Relaxed structures from a DFT study of B at the Σ3 (112)[1-10] symmetric tilt grain boundary in fcc Rh

They can include metastable forms and reference structures, such as a clean host or a free molecule. Learned potentials proposed many of the starting structures, and made any amorphous part.

A periodic cell (1 B and 128 Rh atoms), relaxed in r2SCAN with the first 24 atoms held:
129
Lattice="5.3749 6.5829 0 -5.3749 6.5829 0 0 0 25.2378" pbc="T T T"
Rh 0.672 1.58 0.533
Rh -2.016 8.163 0.533
Rh 0.672 8.163 0.533
Rh 3.359 8.163 0.533
Rh -3.359 6.036 1.347
Rh -0.672 6.036 1.347
Rh 2.016 6.036 1.347
Rh 4.703 6.036 1.347
Rh -2.016 3.812 1.971
Rh 0.672 3.812 1.971
Rh -2.016 10.395 1.971
Rh 0.672 10.395 1.971
Rh -4.703 7.104 23.267
Rh -2.016 7.104 23.267
Rh 0.672 7.104 23.267
Rh 3.359 7.104 23.267
Rh -0.672 2.744 23.891
Rh 2.016 2.744 23.891
Rh -0.672 9.327 23.891
Rh 2.016 9.327 23.891
Rh -2.016 4.871 24.705
Rh 0.672 4.871 24.705
Rh 3.359 4.871 24.705
Rh 0.672 11.454 24.705
Rh -0.672 1.647 2.81
Rh -3.359 8.23 2.81
Rh -0.671 8.229 2.811
Rh 2.016 8.229 2.811
Rh -4.703 6.022 3.637
Rh -2.014 6.022 3.636
Rh 0.672 6.023 3.638
Rh 3.358 6.023 3.636
Rh -0.673 3.835 4.33
Rh 2.015 3.835 4.33
Rh -0.673 10.416 4.328
Rh 2.015 10.416 4.328
Rh 0.672 1.651 5.141
Rh -2.016 8.231 5.141
Rh 0.672 8.231 5.141
Rh 3.359 8.231 5.141
Rh -3.367 6.039 5.93
Rh -0.675 6.041 5.939
Rh 2.016 6.041 5.939
Rh 4.707 6.04 5.931
Rh -2.017 3.837 6.656
Rh 0.672 3.837 6.657
Rh -2.014 10.42 6.656
Rh 0.672 10.421 6.655
Rh -0.672 1.646 7.46
Rh -3.361 8.228 7.459
Rh -0.673 8.23 7.461
Rh 2.015 8.23 7.461
Rh -2.024 6.045 8.242
Rh 0.672 6.044 8.247
Rh 3.368 6.045 8.242
Rh -4.703 6.043 8.269
Rh -0.674 3.855 8.962
Rh 2.016 3.855 8.963
Rh -0.672 10.438 8.966
Rh 2.013 10.438 8.966
Rh 0.67 1.642 9.796
Rh -2.025 8.229 9.784
Rh 0.67 8.245 9.782
Rh 3.365 8.229 9.784
Rh -0.702 6.035 10.613
Rh 2.042 6.035 10.613
Rh -3.36 6.058 10.634
Rh 4.701 6.059 10.634
Rh -2.032 3.826 11.259
Rh 0.671 3.812 11.266
Rh -2.002 10.409 11.259
Rh 0.67 10.429 11.27
Rh -0.677 1.706 12.085
B 0.669 6.421 12.149
Rh -3.357 8.287 12.084
Rh -0.682 8.296 12.1
Rh 2.022 8.297 12.099
Rh -3.362 5.007 13.155
Rh -0.701 4.992 13.153
Rh 2.04 4.992 13.153
Rh -0.675 11.59 13.155
Rh -4.704 7.137 13.97
Rh -2.037 7.145 13.996
Rh 3.378 7.145 13.996
Rh 0.671 7.201 14.065
Rh -0.665 2.778 14.607
Rh 2.006 2.778 14.607
Rh -0.685 9.373 14.605
Rh 2.026 9.373 14.605
Rh -2.014 4.949 15.448
Rh 3.355 4.95 15.448
Rh 0.67 11.531 15.444
Rh 0.67 4.938 15.474
Rh -3.364 7.15 16.281
Rh -0.687 7.146 16.298
Rh 2.028 7.146 16.298
Rh 4.705 7.15 16.281
Rh -2.015 2.759 16.969
Rh 0.671 2.754 16.972
Rh -2.018 9.342 16.969
Rh 0.671 9.339 16.966
Rh -3.363 4.942 17.779
Rh -0.675 4.943 17.784
Rh 2.017 4.943 17.784
Rh -0.67 11.525 17.779
Rh -4.703 7.132 18.587
Rh -2.022 7.133 18.594
Rh 0.672 7.133 18.59
Rh 3.365 7.133 18.594
Rh -0.672 2.752 19.295
Rh 2.014 2.752 19.296
Rh -0.673 9.335 19.292
Rh 2.015 9.335 19.292
Rh -2.017 4.941 20.098
Rh 0.671 4.941 20.099
Rh 3.36 4.94 20.098
Rh 0.672 11.522 20.099
Rh -3.36 7.128 20.914
Rh -0.672 7.128 20.911
Rh 2.016 7.128 20.911
Rh 4.704 7.127 20.914
Rh -2.016 2.732 21.599
Rh 0.672 2.732 21.6
Rh -2.015 9.315 21.599
Rh 0.672 9.314 21.599
Rh -3.36 4.937 22.428
Rh -0.672 4.937 22.427
Rh 2.016 4.938 22.427
Rh -0.672 11.52 22.428

A periodic cell (1 B and 128 Rh atoms), relaxed in r2SCAN with the first 24 atoms held:
129
Lattice="5.3749 6.5829 0 -5.3749 6.5829 0 0 0 25.2378" pbc="T T T"
Rh 0.672 1.58 0.533
Rh -2.016 8.163 0.533
Rh 0.672 8.163 0.533
Rh 3.359 8.163 0.533
Rh -3.359 6.036 1.347
Rh -0.672 6.036 1.347
Rh 2.016 6.036 1.347
Rh 4.703 6.036 1.347
Rh -2.016 3.812 1.971
Rh 0.672 3.812 1.971
Rh -2.016 10.395 1.971
Rh 0.672 10.395 1.971
Rh -4.703 7.104 23.267
Rh -2.016 7.104 23.267
Rh 0.672 7.104 23.267
Rh 3.359 7.104 23.267
Rh -0.672 2.744 23.891
Rh 2.016 2.744 23.891
Rh -0.672 9.327 23.891
Rh 2.016 9.327 23.891
Rh -2.016 4.871 24.705
Rh 0.672 4.871 24.705
Rh 3.359 4.871 24.705
Rh 0.672 11.454 24.705
Rh -0.672 1.645 2.81
Rh -3.36 8.229 2.811
Rh -0.672 8.229 2.811
Rh 2.016 8.228 2.81
Rh -4.704 6.024 3.639
Rh -2.016 6.024 3.638
Rh 0.672 6.024 3.639
Rh 3.359 6.023 3.64
Rh -0.674 3.836 4.323
Rh 2.014 3.836 4.326
Rh -0.673 10.419 4.326
Rh 2.015 10.418 4.323
Rh 0.67 1.649 5.14
Rh -2.017 8.232 5.139
Rh 0.672 8.232 5.14
Rh 3.358 8.232 5.139
Rh -3.361 6.043 5.943
Rh -0.675 6.043 5.943
Rh 2.013 6.043 5.947
Rh 4.701 6.043 5.947
Rh 0.664 3.842 6.644
Rh -2.016 10.424 6.647
Rh 0.677 10.424 6.644
Rh -2.017 3.839 6.651
Rh -0.677 1.65 7.459
Rh -3.364 8.233 7.454
Rh -0.671 8.233 7.454
Rh 2.016 8.232 7.459
Rh -2.017 6.045 8.267
Rh 0.669 6.05 8.271
Rh 3.358 6.047 8.274
Rh -4.703 6.05 8.271
Rh 2 3.852 8.939
Rh -0.661 10.436 8.939
Rh -0.678 3.857 8.956
Rh 2.017 10.44 8.956
Rh 0.672 1.657 9.79
Rh -2.018 8.228 9.764
Rh 0.666 8.24 9.79
Rh 3.356 8.238 9.795
Rh -3.353 6.07 10.635
Rh -0.682 6.069 10.635
Rh 2.002 6.081 10.635
Rh 4.712 6.081 10.635
Rh 0.65 3.852 11.239
Rh 0.69 10.435 11.239
Rh -2.018 10.49 11.171
Rh -2.018 3.844 11.265
Rh -0.673 1.717 12.084
Rh -3.388 8.285 12.087
Rh -0.646 8.286 12.087
Rh 2.013 8.299 12.084
Rh 2.005 4.996 13.14
B -2.015 9.712 13.091
Rh -0.666 11.578 13.14
Rh -3.366 4.987 13.155
Rh -0.67 4.986 13.155
Rh -4.718 7.11 13.976
Rh -2.016 7.097 13.969
Rh 0.687 7.11 13.976
Rh 3.359 7.132 13.966
Rh 1.987 2.735 14.628
Rh -0.671 2.759 14.606
Rh -0.645 9.318 14.629
Rh 2.015 9.342 14.606
Rh -2.016 4.926 15.442
Rh 0.663 4.93 15.454
Rh 3.359 4.947 15.457
Rh 0.679 11.514 15.455
Rh -3.36 7.14 16.274
Rh -0.671 7.14 16.274
Rh 2.016 7.139 16.271
Rh 4.702 7.139 16.27
Rh -2.016 2.744 16.971
Rh 0.664 2.747 16.997
Rh -2.015 9.328 16.993
Rh 0.68 9.33 16.997
Rh -3.358 4.932 17.779
Rh -0.673 4.931 17.779
Rh 2.015 4.933 17.778
Rh -0.672 11.517 17.778
Rh -4.703 7.123 18.581
Rh -2.015 7.123 18.581
Rh 0.673 7.123 18.582
Rh 3.36 7.124 18.582
Rh -0.678 2.742 19.308
Rh 2.013 2.744 19.299
Rh -0.67 9.327 19.3
Rh 2.021 9.325 19.308
Rh -2.015 4.937 20.098
Rh 0.672 4.934 20.097
Rh 3.36 4.935 20.097
Rh 0.673 11.517 20.097
Rh -3.359 7.123 20.907
Rh -0.671 7.123 20.907
Rh 2.016 7.121 20.909
Rh 4.704 7.121 20.909
Rh -2.015 2.726 21.602
Rh 0.673 2.727 21.603
Rh -2.015 9.311 21.601
Rh 0.671 9.31 21.603
Rh -3.359 4.936 22.428
Rh -0.671 4.937 22.428
Rh 2.016 4.936 22.427
Rh -0.672 11.519 22.427

A periodic cell (1 B and 128 Rh atoms), relaxed in r2SCAN with the first 24 atoms held:
129
Lattice="5.3749 6.5829 0 -5.3749 6.5829 0 0 0 25.2378" pbc="T T T"
Rh 0.672 1.58 0.533
Rh -2.016 8.163 0.533
Rh 0.672 8.163 0.533
Rh 3.359 8.163 0.533
Rh -3.359 6.036 1.347
Rh -0.672 6.036 1.347
Rh 2.016 6.036 1.347
Rh 4.703 6.036 1.347
Rh -2.016 3.812 1.971
Rh 0.672 3.812 1.971
Rh -2.016 10.395 1.971
Rh 0.672 10.395 1.971
Rh -4.703 7.104 23.267
Rh -2.016 7.104 23.267
Rh 0.672 7.104 23.267
Rh 3.359 7.104 23.267
Rh -0.672 2.744 23.891
Rh 2.016 2.744 23.891
Rh -0.672 9.327 23.891
Rh 2.016 9.327 23.891
Rh -2.016 4.871 24.705
Rh 0.672 4.871 24.705
Rh 3.359 4.871 24.705
Rh 0.672 11.454 24.705
Rh -0.675 1.643 2.809
Rh -3.362 8.228 2.807
Rh -0.669 8.228 2.806
Rh 2.019 8.226 2.809
Rh -4.704 6.023 3.637
Rh -2.015 6.017 3.635
Rh 0.672 6.023 3.637
Rh 3.359 6.024 3.644
Rh -0.675 3.833 4.329
Rh 2.005 3.833 4.32
Rh -0.664 10.416 4.32
Rh 2.017 10.416 4.329
Rh 0.665 1.653 5.128
Rh -2.016 8.223 5.118
Rh 0.678 8.236 5.128
Rh 3.358 8.232 5.142
Rh -3.351 6.026 5.938
Rh -0.683 6.026 5.938
Rh 2.002 6.054 5.953
Rh 4.713 6.054 5.953
Rh -2.016 10.492 6.577
Rh -2.016 3.83 6.671
Rh 0.651 3.841 6.658
Rh 0.692 10.424 6.657
Rh -3.447 8.159 7.428
Rh -0.586 8.16 7.428
Rh -0.687 1.649 7.479
Rh 2.028 8.233 7.478
Rh -4.701 6.039 8.291
Rh -2.016 6.009 8.291
Rh 0.669 6.039 8.29
Rh 3.359 6.061 8.292
B -2.017 9.326 8.25
Rh -0.687 3.835 8.994
Rh 2.027 10.419 8.994
Rh 1.926 3.914 9.059
Rh -0.586 10.497 9.06
Rh 0.647 1.626 9.838
Rh 0.693 8.208 9.837
Rh 3.357 8.217 9.828
Rh -2.018 8.142 9.919
Rh -3.372 6.031 10.669
Rh -0.662 6.031 10.669
Rh 2.021 6.048 10.686
Rh 4.695 6.049 10.685
Rh -2.017 3.822 11.307
Rh 0.661 3.815 11.327
Rh -2.018 10.403 11.337
Rh 0.678 10.398 11.328
Rh -0.681 1.698 12.118
Rh -3.375 8.272 12.122
Rh -0.66 8.272 12.123
Rh 2.02 8.281 12.118
Rh -3.361 5.002 13.179
Rh -0.677 5.002 13.179
Rh 2.01 5.002 13.185
Rh -0.673 11.585 13.184
Rh -4.707 7.123 13.997
Rh -2.017 7.125 13.997
Rh 0.672 7.123 13.997
Rh 3.358 7.123 13.994
Rh -0.675 2.768 14.613
Rh 2.013 2.768 14.613
Rh -0.674 9.351 14.613
Rh 2.014 9.351 14.613
Rh -2.018 4.935 15.457
Rh 0.668 4.935 15.46
Rh 3.357 4.935 15.462
Rh 0.67 11.518 15.46
Rh -3.361 7.142 16.285
Rh -0.674 7.142 16.285
Rh 2.014 7.143 16.285
Rh 4.701 7.143 16.285
Rh -2.017 2.747 16.972
Rh 0.671 2.746 16.973
Rh -2.018 9.329 16.973
Rh 0.67 9.329 16.973
Rh -3.361 4.934 17.786
Rh -0.674 4.934 17.786
Rh 2.013 4.934 17.786
Rh -0.674 11.517 17.786
Rh -4.704 7.125 18.588
Rh -2.016 7.125 18.588
Rh 0.671 7.124 18.588
Rh 3.359 7.124 18.589
Rh -0.674 2.745 19.297
Rh 2.014 2.745 19.297
Rh -0.673 9.328 19.297
Rh 2.014 9.328 19.297
Rh -2.016 4.935 20.1
Rh 0.671 4.935 20.1
Rh 3.358 4.935 20.1
Rh 0.671 11.518 20.1
Rh -3.36 7.123 20.911
Rh -0.673 7.123 20.911
Rh 2.015 7.123 20.911
Rh 4.703 7.123 20.911
Rh -2.016 2.728 21.601
Rh 0.671 2.728 21.601
Rh -2.016 9.311 21.601
Rh 0.671 9.311 21.601
Rh -3.36 4.936 22.428
Rh -0.672 4.936 22.428
Rh 2.015 4.935 22.428
Rh -0.672 11.518 22.428

A periodic cell (1 B and 128 Rh atoms), relaxed in r2SCAN with the first 24 atoms held:
129
Lattice="5.3749 6.5829 0 -5.3749 6.5829 0 0 0 25.2378" pbc="T T T"
Rh 0.672 1.58 0.533
Rh -2.016 8.163 0.533
Rh 0.672 8.163 0.533
Rh 3.359 8.163 0.533
Rh -3.359 6.036 1.347
Rh -0.672 6.036 1.347
Rh 2.016 6.036 1.347
Rh 4.703 6.036 1.347
Rh -2.016 3.812 1.971
Rh 0.672 3.812 1.971
Rh -2.016 10.395 1.971
Rh 0.672 10.395 1.971
Rh -4.703 7.104 23.267
Rh -2.016 7.104 23.267
Rh 0.672 7.104 23.267
Rh 3.359 7.104 23.267
Rh -0.672 2.744 23.891
Rh 2.016 2.744 23.891
Rh -0.672 9.327 23.891
Rh 2.016 9.327 23.891
Rh -2.016 4.871 24.705
Rh 0.672 4.871 24.705
Rh 3.359 4.871 24.705
Rh 0.672 11.454 24.705
Rh -0.673 1.648 2.808
Rh -3.359 8.232 2.809
Rh -0.671 8.231 2.808
Rh 2.015 8.23 2.809
Rh -4.707 6.025 3.632
Rh -2.013 6.026 3.632
Rh 0.675 6.021 3.635
Rh 3.355 6.021 3.635
Rh -0.672 3.838 4.325
Rh 2.014 3.838 4.334
Rh -0.675 10.421 4.325
Rh 2.014 10.417 4.325
Rh 0.661 1.653 5.132
Rh -2.007 8.236 5.132
Rh 0.675 8.236 5.137
Rh 3.355 8.236 5.137
Rh -3.361 6.037 5.914
Rh 2.014 6.047 5.944
Rh -0.666 6.053 5.923
Rh 4.693 6.053 5.923
Rh -2.023 3.837 6.653
Rh 0.663 3.855 6.665
Rh -2.008 10.437 6.665
Rh 0.679 10.419 6.653
Rh -3.361 8.296 7.388
Rh -0.698 1.658 7.455
Rh -0.649 8.241 7.455
Rh 2.014 8.232 7.469
Rh -4.789 5.978 8.219
Rh -1.931 5.979 8.22
Rh 0.684 6.056 8.286
Rh 3.346 6.055 8.287
Rh -0.674 3.853 8.986
Rh 2.014 3.883 8.984
Rh -0.673 10.436 8.986
Rh 2.014 10.424 8.988
B -3.361 7.115 9.068
Rh 0.683 8.223 9.819
Rh 3.343 8.223 9.819
Rh 0.581 1.723 9.856
Rh -1.931 8.307 9.857
Rh -0.656 6.057 10.678
Rh 2.013 6.066 10.672
Rh 4.682 6.057 10.678
Rh -3.362 6.013 10.801
Rh -2.019 3.832 11.293
Rh 0.669 3.855 11.298
Rh -2.018 10.438 11.298
Rh 0.671 10.415 11.293
Rh -0.677 1.703 12.125
Rh -3.362 8.326 12.134
Rh -0.672 8.286 12.125
Rh 2.013 8.29 12.116
Rh -3.363 4.938 13.232
Rh -0.678 4.977 13.183
Rh 2.012 4.984 13.186
Rh -0.673 11.56 13.183
Rh -4.701 7.098 13.983
Rh -2.022 7.098 13.983
Rh 0.672 7.106 13.985
Rh 3.355 7.106 13.985
Rh -0.673 2.745 14.621
Rh 2.013 2.748 14.623
Rh -0.676 9.328 14.621
Rh 2.013 9.316 14.636
Rh -2.013 4.913 15.473
Rh 0.669 4.917 15.462
Rh 3.357 4.917 15.462
Rh 0.664 11.496 15.473
Rh -3.362 7.125 16.282
Rh -0.675 7.124 16.28
Rh 2.013 7.123 16.283
Rh 4.701 7.124 16.28
Rh -2.016 2.727 16.981
Rh 0.67 2.729 16.976
Rh -2.018 9.312 16.977
Rh 0.668 9.31 16.981
Rh -3.361 4.919 17.791
Rh -0.672 4.92 17.79
Rh 2.014 4.918 17.789
Rh -0.676 11.503 17.79
Rh -4.704 7.112 18.586
Rh -2.017 7.112 18.586
Rh 0.67 7.112 18.586
Rh 3.358 7.112 18.587
Rh -0.673 2.734 19.301
Rh 2.014 2.733 19.301
Rh -0.674 9.316 19.301
Rh 2.014 9.316 19.301
Rh -2.016 4.927 20.102
Rh 0.671 4.926 20.103
Rh 3.358 4.926 20.103
Rh 0.67 11.51 20.102
Rh -3.36 7.116 20.91
Rh -0.673 7.116 20.91
Rh 2.015 7.116 20.911
Rh 4.702 7.116 20.91
Rh -2.016 2.722 21.603
Rh 0.671 2.721 21.603
Rh -2.016 9.305 21.603
Rh 0.671 9.305 21.603
Rh -3.36 4.932 22.429
Rh -0.672 4.932 22.429
Rh 2.015 4.932 22.43
Rh -0.672 11.515 22.429

A periodic cell (1 B and 128 Rh atoms), relaxed in r2SCAN with the first 24 atoms held:
129
Lattice="5.3749 6.5829 0 -5.3749 6.5829 0 0 0 25.2378" pbc="T T T"
Rh 0.672 1.58 0.533
Rh -2.016 8.163 0.533
Rh 0.672 8.163 0.533
Rh 3.359 8.163 0.533
Rh -3.359 6.036 1.347
Rh -0.672 6.036 1.347
Rh 2.016 6.036 1.347
Rh 4.703 6.036 1.347
Rh -2.016 3.812 1.971
Rh 0.672 3.812 1.971
Rh -2.016 10.395 1.971
Rh 0.672 10.395 1.971
Rh -4.703 7.104 23.267
Rh -2.016 7.104 23.267
Rh 0.672 7.104 23.267
Rh 3.359 7.104 23.267
Rh -0.672 2.744 23.891
Rh 2.016 2.744 23.891
Rh -0.672 9.327 23.891
Rh 2.016 9.327 23.891
Rh -2.016 4.871 24.705
Rh 0.672 4.871 24.705
Rh 3.359 4.871 24.705
Rh 0.672 11.454 24.705
Rh -0.671 1.646 2.81
Rh -3.36 8.229 2.81
Rh -0.671 8.23 2.81
Rh 2.015 8.23 2.811
Rh -4.703 6.022 3.639
Rh -2.019 6.024 3.634
Rh 0.672 6.025 3.629
Rh 3.362 6.024 3.634
Rh -0.675 3.836 4.323
Rh 2.017 3.836 4.322
Rh -0.671 10.416 4.329
Rh 2.012 10.415 4.329
Rh 0.671 1.647 5.141
Rh -2.019 8.236 5.136
Rh 0.671 8.235 5.143
Rh 3.362 8.236 5.136
Rh -3.362 6.041 5.939
Rh -0.69 6.042 5.918
Rh 2.03 6.042 5.918
Rh 4.703 6.041 5.939
Rh -2.016 3.846 6.65
Rh 0.672 3.834 6.633
Rh -2.015 10.429 6.649
Rh 0.671 10.426 6.66
Rh -0.663 1.64 7.463
Rh -3.371 8.223 7.463
Rh -0.688 8.246 7.463
Rh 2.03 8.247 7.463
Rh 0.671 6.131 8.134
Rh -4.703 6.035 8.27
Rh -2.028 6.051 8.273
Rh 3.371 6.051 8.273
Rh -0.736 3.801 8.952
Rh 2.077 3.801 8.952
Rh -0.669 10.44 8.978
Rh 2.009 10.44 8.978
Rh 0.67 1.618 9.812
B 0.671 5.045 9.819
Rh -2.012 8.222 9.815
Rh 0.67 8.24 9.812
Rh 3.351 8.223 9.815
Rh -3.373 6.044 10.641
Rh 4.712 6.044 10.64
Rh -0.754 6.113 10.795
Rh 2.095 6.114 10.798
Rh -2.031 3.826 11.305
Rh -2.005 10.408 11.305
Rh 0.67 10.434 11.28
Rh 0.67 3.782 11.418
Rh -0.688 1.675 12.099
Rh -3.348 8.258 12.099
Rh -0.661 8.333 12.127
Rh 1.999 8.334 12.127
Rh -3.368 4.997 13.177
Rh -0.696 4.982 13.22
Rh 2.034 4.982 13.22
Rh -0.669 11.581 13.177
Rh -4.704 7.123 13.987
Rh -2.012 7.122 13.987
Rh 0.67 7.117 13.984
Rh 3.352 7.122 13.987
Rh -0.676 2.756 14.614
Rh 2.016 2.756 14.614
Rh -0.673 9.348 14.62
Rh 2.013 9.347 14.621
Rh -2.026 4.931 15.471
Rh 0.669 4.929 15.471
Rh 3.365 4.931 15.471
Rh 0.67 11.517 15.459
Rh -3.361 7.138 16.282
Rh -0.672 7.139 16.282
Rh 2.012 7.139 16.282
Rh 4.701 7.138 16.281
Rh -2.017 2.741 16.977
Rh 0.67 2.74 16.975
Rh -2.018 9.324 16.976
Rh 0.67 9.326 16.976
Rh -3.363 4.931 17.791
Rh -0.675 4.931 17.788
Rh 2.015 4.932 17.788
Rh -0.671 11.514 17.792
Rh -4.704 7.122 18.586
Rh -2.016 7.122 18.587
Rh 0.671 7.123 18.589
Rh 3.358 7.123 18.587
Rh -0.673 2.743 19.299
Rh 2.014 2.743 19.299
Rh -0.673 9.326 19.299
Rh 2.014 9.326 19.299
Rh -2.017 4.934 20.102
Rh 0.671 4.934 20.101
Rh 3.359 4.934 20.102
Rh 0.671 11.517 20.105
Rh -3.36 7.122 20.911
Rh -0.672 7.122 20.911
Rh 2.015 7.122 20.911
Rh 4.702 7.122 20.911
Rh -2.016 2.727 21.602
Rh 0.672 2.727 21.602
Rh -2.016 9.31 21.602
Rh 0.671 9.309 21.602
Rh -3.36 4.935 22.429
Rh -0.672 4.935 22.429
Rh 2.015 4.935 22.429
Rh -0.672 11.518 22.429

A periodic cell (1 B and 127 Rh atoms), relaxed in r2SCAN with the first 24 atoms held:
128
Lattice="5.3749 6.5829 0 -5.3749 6.5829 0 0 0 25.2378" pbc="T T T"
Rh 0.672 1.58 0.533
Rh -2.016 8.163 0.533
Rh 0.672 8.163 0.533
Rh 3.359 8.163 0.533
Rh -3.359 6.036 1.347
Rh -0.672 6.036 1.347
Rh 2.016 6.036 1.347
Rh 4.703 6.036 1.347
Rh -2.016 3.812 1.971
Rh 0.672 3.812 1.971
Rh -2.016 10.395 1.971
Rh 0.672 10.395 1.971
Rh -4.703 7.104 23.267
Rh -2.016 7.104 23.267
Rh 0.672 7.104 23.267
Rh 3.359 7.104 23.267
Rh -0.672 2.744 23.891
Rh 2.016 2.744 23.891
Rh -0.672 9.327 23.891
Rh 2.016 9.327 23.891
Rh -2.016 4.871 24.705
Rh 0.672 4.871 24.705
Rh 3.359 4.871 24.705
Rh 0.672 11.454 24.705
Rh -0.672 1.641 2.818
Rh -3.359 8.222 2.818
Rh -0.672 8.223 2.815
Rh 2.015 8.222 2.817
Rh -4.703 6.012 3.642
Rh -2.015 6.01 3.642
Rh 0.67 6.009 3.64
Rh 3.359 6.012 3.643
Rh -0.674 3.819 4.341
Rh 2.015 3.82 4.337
Rh -0.673 10.4 4.337
Rh 2.013 10.404 4.338
Rh -2.014 8.212 5.149
Rh 0.669 8.212 5.149
Rh 0.676 1.63 5.161
Rh 3.353 8.214 5.16
Rh -3.363 6.016 5.949
Rh -0.672 6.019 5.949
Rh 2.02 6.015 5.938
Rh 4.696 6.017 5.943
Rh -2.021 3.812 6.67
Rh 0.676 3.813 6.668
Rh -2.013 10.393 6.677
Rh 0.666 10.392 6.677
Rh -0.676 1.625 7.471
Rh -3.356 8.199 7.479
Rh -0.674 8.198 7.479
Rh 2.008 8.197 7.478
Rh -4.714 6.011 8.255
Rh -2.012 6.011 8.262
Rh 0.671 6.013 8.257
Rh 3.356 6.008 8.282
Rh -0.676 3.816 8.973
Rh 2.016 3.815 8.988
Rh -0.676 10.389 9.011
Rh 2.006 10.4 8.987
Rh 0.662 1.617 9.793
Rh -2.003 8.196 9.833
Rh 0.664 8.179 9.837
Rh 3.355 8.195 9.805
Rh -3.398 5.993 10.614
Rh -0.649 6.021 10.627
Rh 2.007 6.028 10.637
Rh 4.701 6.016 10.641
Rh -2.019 3.783 11.285
Rh 0.679 3.799 11.276
Rh 0.633 10.323 11.313
Rh -2.009 10.363 11.307
Rh -0.67 1.676 12.088
B -2.016 6.456 12.117
Rh -3.35 8.27 12.089
Rh 2.008 8.26 12.078
Rh -3.393 5.011 13.145
Rh -0.654 5.032 13.14
Rh 2.015 5.033 13.147
Rh -0.675 11.596 13.149
Rh 0.66 7.197 13.942
Rh 3.356 7.143 13.975
Rh -4.71 7.155 13.998
Rh -1.982 7.245 14.004
Rh -0.677 2.798 14.588
Rh 2.014 2.805 14.571
Rh -0.655 9.386 14.625
Rh 2.023 9.38 14.575
Rh 0.668 4.973 15.426
Rh 3.356 4.962 15.438
Rh 0.677 11.55 15.444
Rh -2.015 4.963 15.455
Rh -3.364 7.162 16.285
Rh -0.662 7.171 16.263
Rh 2.006 7.167 16.258
Rh 4.699 7.163 16.272
Rh -2.016 2.772 16.95
Rh 0.671 2.779 16.945
Rh -2.018 9.354 16.957
Rh 0.674 9.357 16.963
Rh -3.358 4.957 17.776
Rh -0.67 4.96 17.77
Rh 2.013 4.957 17.77
Rh -0.676 11.538 17.773
Rh -4.705 7.147 18.574
Rh -2.011 7.143 18.581
Rh 0.675 7.144 18.587
Rh 3.352 7.146 18.565
Rh -0.674 2.761 19.283
Rh 2.014 2.762 19.279
Rh -0.673 9.344 19.286
Rh 2.014 9.345 19.282
Rh -2.015 4.948 20.091
Rh 0.672 4.948 20.091
Rh 3.359 4.951 20.091
Rh 0.671 11.534 20.091
Rh -3.359 7.135 20.902
Rh -0.672 7.134 20.909
Rh 2.017 7.135 20.905
Rh 4.703 7.136 20.901
Rh -2.014 2.737 21.595
Rh 0.672 2.737 21.594
Rh -2.017 9.322 21.593
Rh 0.673 9.322 21.594
Rh -3.36 4.941 22.423
Rh -0.671 4.941 22.424
Rh 2.016 4.94 22.424
Rh -0.672 11.524 22.422
